Relaxed structures from a DFT study of these cases:
- the reaction Zr(NH2)* + F* + NH3(g) → Zr(NH2)2* + HF(g) at a top Zr atom (originally bonded to 6 F) on β-ZrF4(100)
- the reaction Zr(NH2)2* + 2 F* → Zr vacancy + ZrF2(NH2)2(g) at a top Zr atom (originally bonded to 6 F) on β-ZrF4(100)
- the reaction Zr* + 4 F* → Zr vacancy + ZrF4(g) at a top Zr atom (originally bonded to 6 F) on β-ZrF4(100)
- the reaction Zr* + 4 F* + 2 NH3(g) → Zr vacancy + ZrF2(NH2)2(g) + 2 HF(g) at a top Zr atom (originally bonded to 6 F) on β-ZrF4(100)
- the etch reaction ZrF4(s) + 2 NH3(g) → ZrF2(NH2)2(g) + 2 HF(g) of bulk ZrF4 (C2/c)
- a top Zr atom (originally bonded to 6 F) carrying 1 NH2 (the surface has 1 F fewer) on β-ZrF4(100)
- a top Zr atom (originally bonded to 6 F) carrying 2 NH2 (the surface has 2 F fewer) on β-ZrF4(100)

They can include metastable forms and reference structures, such as a clean host or a free molecule. Learned potentials proposed many of the starting structures, and made any amorphous part.

A slab (126 F, 4 H, 2 N and 32 Zr atoms), relaxed in r2SCAN+rVV10 with the first 54 atoms held:
164
Lattice="12.5928 0 0 3.1541 12.1914 0 0 0 32.5" pbc="T T F"
F 8.293 0.229 6.013
F 3.203 1.425 6
F 3.574 6.325 6.014
F 11.076 7.521 6
F 10.513 4.226 6.604
F 6.764 6.041 6.618
F 5.794 10.322 6.604
F 14.638 12.137 6.618
F 1.495 4.386 6.896
F 9.369 10.482 6.896
F 5.878 0.895 7.079
F 13.751 6.991 7.079
F 4.005 3.724 7.285
F 11.879 9.819 7.285
Zr 4.113 1.719 7.613
Zr 2.83 5.574 7.57
Zr 11.987 7.815 7.613
Zr 10.704 11.67 7.57
F 10.845 2.102 8.087
F 6.126 8.197 8.088
F 8.74 5.354 8.188
F 4.021 11.45 8.188
F 11.486 5.972 8.32
F 6.767 12.068 8.32
F 4.787 5.819 8.4
F 12.66 11.915 8.4
Zr 11.532 0.152 8.48
Zr 10.416 4.125 8.471
Zr 6.812 6.248 8.48
Zr 5.697 10.221 8.471
F 7.436 0.999 9.049
F 2.662 2.151 9
F 2.717 7.094 9.049
F 10.536 8.247 9.001
F 0.376 1.393 9.327
F 5.309 2.244 9.284
F 8.855 3.015 9.265
F 12.305 3.808 9.312
F 6.688 4.335 9.289
F 8.249 7.488 9.327
F 13.182 8.34 9.285
F 4.135 9.111 9.265
F 7.586 9.904 9.312
F 14.561 10.431 9.289
F 2.225 4.56 9.396
F 10.1 10.656 9.396
F 10.72 0.757 10.428
Zr 7.088 2.545 10.386
Zr 1.327 2.974 10.4
F 10.132 5.055 10.414
F 6.001 6.853 10.428
Zr 2.369 8.641 10.386
Zr 9.201 9.069 10.4
F 5.413 11.15 10.414
F 6.191 0.958 11.442
F 14.092 7.043 11.433
F 9.71 7.286 11.443
F 1.834 1.194 11.451
F 8.634 1.641 11.493
F 3.103 3.341 11.482
F 8.027 4.056 11.462
F 13.392 4.635 11.549
F 3.923 7.742 11.494
F 10.949 9.442 11.517
F 13.49 9.582 11.543
F 3.309 10.151 11.458
F 8.671 10.747 11.534
F 12.282 2.457 11.565
F 5.622 3.465 11.562
F 7.57 8.553 11.567
Zr 9.383 5.394 12.341
Zr 4.663 11.483 12.343
F 12.209 0.093 12.365
Zr 10.607 1.464 12.366
F 10.287 3.485 12.379
F 7.496 6.195 12.368
Zr 5.889 7.561 12.37
F 5.58 9.581 12.373
F 12.956 11.787 12.748
F 5.092 5.685 12.753
F 11.384 5.676 12.771
F 6.672 11.777 12.792
F 2.693 5.189 13.12
F 12.471 7.88 13.099
F 4.6 1.787 13.213
Zr 4.294 3.817 13.17
Zr 13.397 5.994 13.154
Zr 12.182 9.913 13.18
F 10.561 11.263 13.157
Zr 8.689 12.082 13.157
F 6.923 1.284 13.924
F 1.497 0.643 13.966
F 9.316 1.804 13.992
F 2.615 2.861 13.993
F 8.631 4.35 14.027
F 9.392 6.776 13.961
F 2.175 7.353 13.972
F 4.586 7.886 13.986
F 14.086 9.727 14.048
F 8.385 10.102 14.001
F 3.917 10.408 14.005
F 11.814 1.861 14.078
F 6.225 3.676 14.063
F 13.07 4.086 14.075
F 7.083 7.954 14.085
F 10.6 8.933 14.129
F 4.943 0.121 15.12
Zr 0.974 2.306 15.131
Zr 7.813 2.736 15.109
F 4.144 4.582 15.113
F 12.699 6.343 15.082
Zr 8.849 8.409 15.143
Zr 3.097 8.817 15.126
F 12.071 10.762 15.119
F 2.701 1.482 16.133
F 8.19 0.956 16.188
F 6.034 2.194 16.168
F 9.547 3.202 16.161
F 8.07 6.758 16.212
F 3.495 7.017 16.193
F 13.95 8.31 16.239
F 4.837 9.249 16.189
F 9.74 10.04 16.247
F 0.328 0.724 16.304
F 1.876 3.85 16.297
F 10.434 7.58 16.305
F 15.232 10.417 16.345
F 12.132 3.045 16.451
F 7.316 4.224 16.507
F 7.441 9.145 16.476
Zr 4.504 1.106 17.044
Zr 12.36 7.222 17.043
Zr 11.219 11.249 17.037
Zr 3.334 5.122 17.054
F 11.457 5.375 17.147
F 6.695 11.456 17.137
F 5.369 5.72 17.212
F 13.25 11.911 17.237
F 11.976 9.319 17.304
F 4.124 3.203 17.371
F 14.068 6.038 17.398
F 9.379 12.172 17.496
Zr 7.294 5.732 17.899
Zr 15.161 11.787 17.934
Zr 10.728 3.501 17.968
Zr 6.007 9.609 17.974
F 9.174 5.118 18.228
F 4.473 11.148 18.297
F 6.983 7.654 18.445
F 9.261 2.464 18.649
F 4.565 8.595 18.729
N 11.89 1.649 18.752
F 4.224 1.115 18.904
H 12.842 2.012 18.851
F 3.416 5.206 18.928
F 12.24 7.277 18.918
F 11.38 11.264 18.922
F 6.747 4.94 19.515
F 6.938 10.16 19.518
N 14.52 10.673 19.466
F 11.446 4.248 19.56
H 11.542 1.599 19.71
H 13.546 10.586 19.741
H 15.082 10.046 20.033

A slab (126 F, 4 H, 2 N and 32 Zr atoms), relaxed in r2SCAN+rVV10 with the first 54 atoms held:
164
Lattice="12.5928 0 0 3.1541 12.1914 0 0 0 32.5" pbc="T T F"
F 8.293 0.229 6.013
F 3.203 1.425 6
F 3.574 6.325 6.014
F 11.076 7.521 6
F 10.513 4.226 6.604
F 6.764 6.041 6.618
F 5.794 10.322 6.604
F 14.638 12.137 6.618
F 1.495 4.386 6.896
F 9.369 10.482 6.896
F 5.878 0.895 7.079
F 13.751 6.991 7.079
F 4.005 3.724 7.285
F 11.879 9.819 7.285
Zr 4.113 1.719 7.613
Zr 2.83 5.574 7.57
Zr 11.987 7.815 7.613
Zr 10.704 11.67 7.57
F 10.845 2.102 8.087
F 6.126 8.197 8.088
F 8.74 5.354 8.188
F 4.021 11.45 8.188
F 11.486 5.972 8.32
F 6.767 12.068 8.32
F 4.787 5.819 8.4
F 12.66 11.915 8.4
Zr 11.532 0.152 8.48
Zr 10.416 4.125 8.471
Zr 6.812 6.248 8.48
Zr 5.697 10.221 8.471
F 7.436 0.999 9.049
F 2.662 2.151 9
F 2.717 7.094 9.049
F 10.536 8.247 9.001
F 0.376 1.393 9.327
F 5.309 2.244 9.284
F 8.855 3.015 9.265
F 12.305 3.808 9.312
F 6.688 4.335 9.289
F 8.249 7.488 9.327
F 13.182 8.34 9.285
F 4.135 9.111 9.265
F 7.586 9.904 9.312
F 14.561 10.431 9.289
F 2.225 4.56 9.396
F 10.1 10.656 9.396
F 10.72 0.757 10.428
Zr 7.088 2.545 10.386
Zr 1.327 2.974 10.4
F 10.132 5.055 10.414
F 6.001 6.853 10.428
Zr 2.369 8.641 10.386
Zr 9.201 9.069 10.4
F 5.413 11.15 10.414
F 6.185 0.96 11.436
F 14.088 7.039 11.427
F 9.707 7.287 11.442
F 1.835 1.194 11.457
F 8.634 1.637 11.492
F 3.107 3.349 11.471
F 8.029 4.052 11.462
F 3.921 7.742 11.493
F 10.952 9.44 11.513
F 3.313 10.152 11.457
F 8.663 10.75 11.525
F 12.283 2.455 11.572
F 5.622 3.465 11.56
F 13.397 4.629 11.556
F 7.565 8.555 11.563
F 13.502 9.576 11.558
Zr 9.383 5.394 12.343
Zr 4.661 11.481 12.345
F 12.208 0.093 12.363
Zr 10.604 1.463 12.365
F 10.289 3.484 12.384
F 7.494 6.192 12.363
Zr 5.89 7.559 12.37
F 5.577 9.583 12.382
F 12.96 11.784 12.744
F 5.088 5.684 12.753
F 11.388 5.681 12.765
F 6.665 11.781 12.796
F 2.691 5.194 13.134
F 12.473 7.884 13.105
F 10.561 11.267 13.135
Zr 8.688 12.078 13.146
F 4.593 1.788 13.214
Zr 4.291 3.815 13.165
Zr 13.398 6 13.153
Zr 12.18 9.915 13.188
F 6.919 1.281 13.916
F 2.58 2.862 13.95
F 1.475 0.633 13.98
F 9.31 1.794 13.988
F 8.626 4.346 14.02
F 9.393 6.771 13.958
F 2.179 7.373 13.955
F 4.585 7.882 13.985
F 8.386 10.107 13.994
F 3.907 10.407 14.017
F 11.805 1.842 14.097
F 6.225 3.677 14.051
F 13.047 4.084 14.08
F 7.085 7.954 14.077
F 10.591 8.935 14.117
F 14.085 9.741 14.086
F 4.945 0.124 15.107
Zr 0.967 2.316 15.119
Zr 7.806 2.732 15.103
F 4.137 4.542 15.117
F 12.724 6.348 15.081
Zr 8.848 8.41 15.146
Zr 3.106 8.809 15.133
F 12.052 10.763 15.107
F 2.709 1.505 16.072
F 6.014 2.202 16.149
F 9.557 3.199 16.134
F 8.17 0.963 16.202
F 8.073 6.749 16.203
F 3.493 6.996 16.177
F 4.856 9.234 16.173
F 9.744 10.051 16.246
F 1.87 3.851 16.288
F 10.443 7.586 16.294
F 13.962 8.312 16.253
F 0.367 0.71 16.374
F 2.693 10.384 16.449
F 12.136 3.017 16.467
F 7.328 4.215 16.498
F 7.454 9.139 16.462
Zr 4.487 1.09 17.007
Zr 12.362 7.224 17.046
F 6.636 11.45 17.011
Zr 3.334 5.108 17.06
F 11.461 5.368 17.099
Zr 11.22 11.252 17.056
F 5.363 5.694 17.203
F 13.248 11.871 17.201
F 11.981 9.321 17.318
F 4.119 3.178 17.385
F 14.072 6.035 17.407
F 9.335 12.188 17.509
Zr 10.704 3.528 17.948
Zr 7.292 5.724 17.894
Zr 15.193 11.819 17.948
Zr 6.008 9.628 17.971
F 9.195 5.157 18.213
F 6.963 7.615 18.449
F 9.208 2.534 18.633
F 4.564 8.597 18.712
N 4.599 11.292 18.714
F 3.957 1.036 18.834
N 11.794 1.643 18.772
H 5.245 12.076 18.823
F 3.414 5.177 18.933
F 12.2 7.238 18.912
F 11.331 11.31 18.928
H 12.713 2.03 18.999
F 7.173 10.106 19.388
F 14.516 10.869 19.436
F 11.476 4.255 19.525
F 6.763 4.867 19.483
H 11.329 1.553 19.678
H 4.412 10.955 19.661

A slab (126 F, 4 H, 2 N and 32 Zr atoms), relaxed in r2SCAN+rVV10 with the first 54 atoms held:
164
Lattice="12.5928 0 0 3.1541 12.1914 0 0 0 32.5" pbc="T T F"
F 8.293 0.229 6.013
F 3.203 1.425 6
F 3.574 6.325 6.014
F 11.076 7.521 6
F 10.513 4.226 6.604
F 6.764 6.041 6.618
F 5.794 10.322 6.604
F 14.638 12.137 6.618
F 1.495 4.386 6.896
F 9.369 10.482 6.896
F 5.878 0.895 7.079
F 13.751 6.991 7.079
F 4.005 3.724 7.285
F 11.879 9.819 7.285
Zr 4.113 1.719 7.613
Zr 2.83 5.574 7.57
Zr 11.987 7.815 7.613
Zr 10.704 11.67 7.57
F 10.845 2.102 8.087
F 6.126 8.197 8.088
F 8.74 5.354 8.188
F 4.021 11.45 8.188
F 11.486 5.972 8.32
F 6.767 12.068 8.32
F 4.787 5.819 8.4
F 12.66 11.915 8.4
Zr 11.532 0.152 8.48
Zr 10.416 4.125 8.471
Zr 6.812 6.248 8.48
Zr 5.697 10.221 8.471
F 7.436 0.999 9.049
F 2.662 2.151 9
F 2.717 7.094 9.049
F 10.536 8.247 9.001
F 0.376 1.393 9.327
F 5.309 2.244 9.284
F 8.855 3.015 9.265
F 12.305 3.808 9.312
F 6.688 4.335 9.289
F 8.249 7.488 9.327
F 13.182 8.34 9.285
F 4.135 9.111 9.265
F 7.586 9.904 9.312
F 14.561 10.431 9.289
F 2.225 4.56 9.396
F 10.1 10.656 9.396
F 10.72 0.757 10.428
Zr 7.088 2.545 10.386
Zr 1.327 2.974 10.4
F 10.132 5.055 10.414
F 6.001 6.853 10.428
Zr 2.369 8.641 10.386
Zr 9.201 9.069 10.4
F 5.413 11.15 10.414
F 6.16 0.945 11.399
F 1.837 1.195 11.444
F 14.08 7.054 11.445
F 9.717 7.296 11.447
F 8.634 1.631 11.492
F 3.11 3.348 11.469
F 8.033 4.047 11.468
F 3.921 7.739 11.49
F 10.965 9.468 11.498
F 13.493 9.579 11.548
F 3.312 10.146 11.465
F 8.69 10.734 11.546
F 12.285 2.456 11.571
F 5.63 3.461 11.572
F 13.396 4.634 11.552
F 7.566 8.553 11.568
Zr 9.385 5.394 12.34
Zr 4.666 11.484 12.344
F 12.211 0.091 12.357
Zr 10.61 1.464 12.364
F 10.294 3.483 12.381
F 7.497 6.19 12.355
Zr 5.885 7.562 12.37
F 5.579 9.584 12.383
F 5.087 5.693 12.746
F 11.389 5.689 12.764
F 6.677 11.783 12.78
F 12.965 11.783 12.774
F 2.697 5.205 13.104
F 12.478 7.886 13.149
Zr 8.69 12.095 13.145
F 4.571 1.794 13.215
Zr 4.288 3.825 13.165
Zr 13.401 5.992 13.165
Zr 12.178 9.907 13.174
F 10.568 11.295 13.209
F 6.91 1.398 13.766
F 1.51 0.656 13.949
F 9.331 1.785 13.998
F 2.592 2.887 13.963
F 8.647 4.327 14.028
F 9.379 6.747 13.962
F 2.175 7.354 13.998
F 4.571 7.899 13.985
F 10.521 8.932 14.011
F 14.117 9.745 14.044
F 8.335 10.117 14.003
F 3.924 10.431 14.03
F 11.819 1.834 14.089
F 6.202 3.732 14.076
F 13.056 4.082 14.071
F 7.074 7.927 14.09
F 5.042 0.146 15.117
Zr 0.993 2.309 15.127
Zr 7.781 2.726 15.073
F 4.111 4.588 15.115
F 12.724 6.314 15.102
Zr 8.847 8.417 15.118
Zr 3.095 8.835 15.143
F 12.073 10.611 15.136
F 7.984 0.837 15.982
H 10.258 0.23 16.076
F 2.772 1.5 16.067
F 6.014 2.244 16.169
F 9.497 3.056 16.209
F 8.15 6.762 16.248
F 3.484 7.03 16.217
F 10.505 7.597 16.211
F 13.924 8.333 16.242
F 4.845 9.251 16.179
F 9.733 10.005 16.22
F 0.411 0.724 16.302
F 1.863 3.841 16.313
F 12.096 3.038 16.421
F 7.347 4.25 16.46
F 7.43 9.12 16.462
F 15.244 10.404 16.453
Zr 12.365 7.22 17.046
Zr 4.524 1.101 17.056
Zr 3.336 5.122 17.065
F 11.42 5.367 17.122
Zr 11.232 11.215 17.058
F 6.727 11.454 17.093
N 13.261 12.174 17.054
F 5.39 5.715 17.188
F 4.115 3.214 17.404
F 14.062 6.033 17.411
F 11.952 9.295 17.413
H 9.791 0.847 17.506
F 9.381 12.162 17.54
Zr 7.304 5.718 17.882
Zr 10.766 3.522 17.967
Zr 6.023 9.61 17.964
Zr 15.212 11.851 17.972
F 9.198 5.039 18.233
F 4.536 11.142 18.289
F 6.99 7.625 18.448
F 11.825 1.633 18.523
F 9.351 2.417 18.681
F 4.587 8.593 18.724
F 4.199 1.108 18.907
F 3.456 5.272 18.93
F 12.177 7.191 18.917
F 11.467 11.391 18.93
F 11.621 4.135 19.524
F 6.775 4.877 19.478
F 7.012 10.145 19.479
N 14.523 10.824 19.535
H 13.571 10.885 19.886
H 15.033 10.135 20.077

A slab (126 F, 4 H, 2 N and 32 Zr atoms), relaxed in r2SCAN+rVV10 with the first 54 atoms held:
164
Lattice="12.5928 0 0 3.1541 12.1914 0 0 0 32.5" pbc="T T F"
F 8.293 0.229 6.013
F 3.203 1.425 6
F 3.574 6.325 6.014
F 11.076 7.521 6
F 10.513 4.226 6.604
F 6.764 6.041 6.618
F 5.794 10.322 6.604
F 14.638 12.137 6.618
F 1.495 4.386 6.896
F 9.369 10.482 6.896
F 5.878 0.895 7.079
F 13.751 6.991 7.079
F 4.005 3.724 7.285
F 11.879 9.819 7.285
Zr 4.113 1.719 7.613
Zr 2.83 5.574 7.57
Zr 11.987 7.815 7.613
Zr 10.704 11.67 7.57
F 10.845 2.102 8.087
F 6.126 8.197 8.088
F 8.74 5.354 8.188
F 4.021 11.45 8.188
F 11.486 5.972 8.32
F 6.767 12.068 8.32
F 4.787 5.819 8.4
F 12.66 11.915 8.4
Zr 11.532 0.152 8.48
Zr 10.416 4.125 8.471
Zr 6.812 6.248 8.48
Zr 5.697 10.221 8.471
F 7.436 0.999 9.049
F 2.662 2.151 9
F 2.717 7.094 9.049
F 10.536 8.247 9.001
F 0.376 1.393 9.327
F 5.309 2.244 9.284
F 8.855 3.015 9.265
F 12.305 3.808 9.312
F 6.688 4.335 9.289
F 8.249 7.488 9.327
F 13.182 8.34 9.285
F 4.135 9.111 9.265
F 7.586 9.904 9.312
F 14.561 10.431 9.289
F 2.225 4.56 9.396
F 10.1 10.656 9.396
F 10.72 0.757 10.428
Zr 7.088 2.545 10.386
Zr 1.327 2.974 10.4
F 10.132 5.055 10.414
F 6.001 6.853 10.428
Zr 2.369 8.641 10.386
Zr 9.201 9.069 10.4
F 5.413 11.15 10.414
F 6.217 0.949 11.431
F 1.831 1.196 11.445
F 8.636 1.642 11.505
F 12.274 2.467 11.543
F 3.088 3.343 11.507
F 5.619 3.492 11.535
F 8.027 4.05 11.473
F 13.406 4.659 11.537
F 14.084 7.066 11.465
F 9.703 7.281 11.453
F 3.924 7.732 11.479
F 10.967 9.421 11.491
F 3.312 10.141 11.463
F 8.661 10.737 11.531
F 7.564 8.553 11.57
F 13.5 9.571 11.571
F 12.213 0.092 12.341
Zr 4.66 11.481 12.337
Zr 10.603 1.461 12.357
F 10.287 3.484 12.383
Zr 9.386 5.388 12.353
F 7.496 6.191 12.376
Zr 5.883 7.566 12.376
F 5.575 9.588 12.383
F 5.108 5.689 12.763
F 11.397 5.68 12.792
F 6.667 11.78 12.757
F 12.963 11.786 12.775
F 4.619 1.787 13.112
F 2.71 5.197 13.13
F 10.558 11.261 13.095
Zr 8.677 12.074 13.141
Zr 4.317 3.823 13.16
Zr 13.417 6.005 13.176
F 12.476 7.884 13.194
Zr 12.167 9.907 13.183
F 1.524 0.671 13.943
F 6.916 1.224 13.974
F 9.329 1.797 14.025
F 11.826 1.877 14.006
F 6.227 3.61 14.049
F 13.135 4.049 13.982
F 9.373 6.728 13.977
F 2.162 7.366 14.042
F 4.55 7.914 13.966
F 10.505 8.918 14.038
F 3.909 10.455 14.031
F 2.723 2.844 14.085
F 8.645 4.3 14.055
F 7.085 7.957 14.093
F 14.092 9.772 14.106
F 8.363 10.158 14.061
F 4.81 0.223 15.064
Zr 0.984 2.325 15.076
Zr 7.811 2.693 15.128
F 4.188 4.644 15.098
F 12.738 6.246 15.149
F 11.974 10.66 15.098
Zr 8.843 8.387 15.16
Zr 3.105 8.878 15.187
F 12.704 0.744 16.147
F 4.928 9.235 16.106
F 8.229 0.879 16.213
F 6.082 2.149 16.222
F 12.066 3.147 16.219
F 8.142 6.727 16.249
F 3.505 7.069 16.226
F 10.519 7.481 16.236
F 2.529 1.463 16.259
F 9.469 3.135 16.332
F 1.856 3.894 16.27
F 13.915 8.373 16.275
F 9.741 9.957 16.276
F 7.264 4.258 16.407
F 7.454 9.098 16.5
F 2.816 10.386 16.592
Zr 4.457 1.082 17.002
Zr 3.356 5.135 17.026
F 6.65 11.44 17.022
Zr 12.397 7.222 17.084
Zr 11.207 11.191 17.076
F 13.273 11.427 17.133
F 5.371 5.722 17.241
F 4.119 3.169 17.262
F 11.597 5.29 17.422
F 14.13 6.079 17.425
F 11.871 9.238 17.427
F 9.295 12.127 17.447
Zr 10.876 3.393 17.927
Zr 7.311 5.677 17.9
Zr 15.09 12.104 17.927
Zr 5.948 9.637 17.961
F 10.266 1.457 18.072
F 9.16 4.887 18.188
H 0.978 2.262 18.289
F 6.989 7.546 18.491
N 12.625 2.003 18.563
N 4.504 11.289 18.624
F 4.533 8.545 18.66
F 4.008 1.068 18.844
H 5.125 12.073 18.835
F 3.405 5.054 18.902
F 11.313 11.401 18.937
F 12.318 7.245 18.963
F 6.75 4.725 19.427
F 7.09 10.084 19.407
H 4.23 10.941 19.546
H 12.627 2.052 19.582
F 14.525 11.588 19.656
F 10.858 3.705 19.792

A molecule (2 F, 4 H, 2 N and 1 Zr atoms), relaxed in r2SCAN+rVV10:
9
pbc="F F F"
Zr 0.229 -0.089 -0.673
F 0.487 1.339 -1.929
F 0.763 -1.772 -1.423
N 1.364 0.283 0.975
H 2.369 0.398 0.971
H 1.035 0.391 1.924
N -1.697 -0.163 -0.037
H -2.346 0.614 -0.025
H -2.204 -1.001 0.217
